Ta6MnFeIr8 (Immm)

This crystal was modelled from V3MnIr4 (Cmmm; itself a constructed crystal) by replacing V by Ta, then replacing 50% of the Mn by Fe in an ordered pattern.

Structure relaxed by r2SCAN in the program VASP. Relaxed separately: PBEsol (VASP).

Computing times, on virtual CPUs of a shared AMD EPYC server
Method | k-points | One run
r2SCAN (VASP) | 6×6×6 | not given
r2SCAN (GPAW) | 6×6×6 | 32 min on 8 CPUs
PBEsol (VASP) | 6×6×6 | not given
OFR2 (VASP) | 6×6×6 | not given
PBEsol+DMFT (w2dynamics) | 6×6×6 | not given
One run is the wall time to compute the 16-atom cell from scratch, at fixed geometry with those k-points, plus any analysis of its bands, orbitals and charges, which differs between methods. DMFT's k-points and times are for primitive cells, which can have fewer atoms, and one run covers its bands and all the iterations of its loop.

r2SCAN tends to overstate a metal's moments. The formation energy's elemental references include antiferromagnetic fcc Mn. Bulk Ta6MnFeIr8 was computed with parallel spins. At its relaxed geometry under PBEsol, one antiparallel start ends within 15 meV per magnetic atom, so the true order is left open. That test may not hold for r2SCAN, which finds much larger moments.

Property | Method and value
Formation energy (eV/atom) | r2SCAN gives −0.596, PBEsol gives −0.539
Spin moment per atom (μB) | r2SCAN gives 0.26, PBEsol gives 0.11
Volume per atom (Å³) | r2SCAN gives 15.39, PBEsol gives 14.93

It has no band gap in r2SCAN, and the states at the Fermi level are mainly Ir d and Ta d. Dynamical mean-field theory (PBEsol+DMFT in w2dynamics; U = 6.6 eV and J = 0.82 eV on Fe d; U = 6 eV and J = 0.76 eV on Mn d) describes the paramagnet at 600 K. Such results depend on U and J. The paramagnet is a metal whose carriers scatter off the localised d electrons of Fe, so no mass enhancement is given. It has unscreened d moments of up to 1.8 μB.

At 0 K, the machine-learned potential PET-OMat-S finds no imaginary vibration at the zone centre.

The crystal is orthorhombic (Immm). Its primitive cell in POSCAR format:
Ta6MnFeIr8
1.0
-3.7381 4.0163 -4.1006
3.7381 -4.0163 -4.1006
-3.7381 -4.0163 -4.1006
Ta Fe Mn Ir
6 1 1 8
Direct
0 0 0
0.5 0.5 0
0.5388 0.2522 0.7134
0.0345 0.7478 0.7134
0.9655 0.2522 0.2866
0.4612 0.7478 0.2866
0 0.5 0.5
0.5 0 0.5
0.2491 0.2493 0.5016
0.7509 0.7507 0.4984
0.7509 0.2493 0.9998
0.2491 0.7507 0.0002
0.7499 0.9777 0.7722
0.2501 0.478 0.7722
0.7499 0.522 0.2278
0.2501 0.0223 0.2278